Relaxed structures: I4/mmm Y2BiO2(001) on Fm-3m NaCl(100)

1 cell of Y2BiO2(001) on 1 of NaCl(100), with [100] along [011]; the film is strained by +1.8% and +1.8% in the plane and −1.0% along its normal. The learned potential PET-MAD placed the film on the substrate, for up to three pairs of terminations. DFT then relaxed up to 6 Å on each side of the interface, with the rest of the substrate held and the rest of the film rigid, and the same atoms of each slab alone.

The interface (2 Bi, 7 Cl, 7 Na, 4 O and 4 Y atoms), relaxed in r2SCAN+rVV10:
24
Lattice="3.9255 0 0 0 3.9255 0 0 0 44.8" pbc="T T F"
Cl 1.966 1.96 7.053
Na 0.003 3.925 7.159
Na 1.974 1.968 9.867
Cl 0.003 3.925 9.898
Na 0 0 12.665
Cl 1.963 1.963 12.665
Cl 0 0 15.441
Na 1.963 1.963 15.441
Na 0 0 18.216
Cl 1.963 1.963 18.216
Cl 0.001 0 20.993
Na 1.963 1.963 21.004
Na 0.003 3.924 23.763
Cl 1.966 1.961 23.852
Y 1.97 1.96 26.943
O 0.007 1.96 27.867
O 1.97 3.922 27.867
Y 0.007 3.922 29.07
Bi 1.969 1.96 31.092
Y 3.918 3.923 33.284
O 3.921 1.961 34.349
O 1.959 3.923 34.35
Y 1.955 1.96 35.432
Bi 3.921 3.922 37.886

The strained slab of I4/mmm Y2BiO2(001) alone (2 Bi, 4 O and 4 Y atoms), relaxed in r2SCAN+rVV10:
10
Lattice="3.9255 0 0 0 3.9255 0 0 0 24" pbc="T T F"
Y 1.981 1.96 6.589
O 0.018 1.96 7.474
O 1.981 3.923 7.474
Y 0.018 3.923 8.713
Bi 1.98 1.958 10.687
Y 0.004 3.921 12.878
O 0.006 1.959 13.943
O 1.97 3.922 13.944
Y 1.966 1.959 15.026
Bi 0.007 3.92 17.48

The interface (2 Bi, 7 Cl, 7 Na, 4 O and 4 Y atoms), relaxed in r2SCAN+rVV10:
24
Lattice="3.9255 0 0 0 3.9255 0 0 0 44.8" pbc="T T F"
Cl 1.966 1.96 6.762
Na 0.003 3.925 6.868
Na 1.974 1.968 9.576
Cl 0.003 3.925 9.607
Na 0 0 12.374
Cl 1.963 1.963 12.374
Cl 0 0 15.15
Na 1.963 1.963 15.15
Na 0 0 17.925
Cl 1.963 1.963 17.925
Cl 0.002 0 20.717
Na 1.964 1.962 20.752
Na 0.003 3.924 23.479
Cl 1.965 1.962 23.578
Bi 3.922 3.913 26.975
Y 1.96 1.951 29.49
O 3.923 1.951 30.561
O 1.96 3.914 30.561
Y 3.923 3.914 31.625
Bi 1.963 1.951 33.809
Y 3.921 3.917 35.838
O 3.924 1.954 37.058
O 1.962 3.916 37.055
Y 1.961 1.954 37.977

The strained slab of I4/mmm Y2BiO2(001) alone (2 Bi, 4 O and 4 Y atoms), relaxed in r2SCAN+rVV10:
10
Lattice="3.9255 0 0 0 3.9255 0 0 0 24" pbc="T T F"
Bi 0.006 3.907 6.469
Y 1.967 1.951 9.002
O 0.004 1.95 10.069
O 1.967 3.913 10.069
Y 0.005 3.913 11.135
Bi 1.968 1.95 13.309
Y 0.001 3.915 15.338
O 0.004 1.953 16.558
O 1.968 3.914 16.556
Y 1.967 1.953 17.477
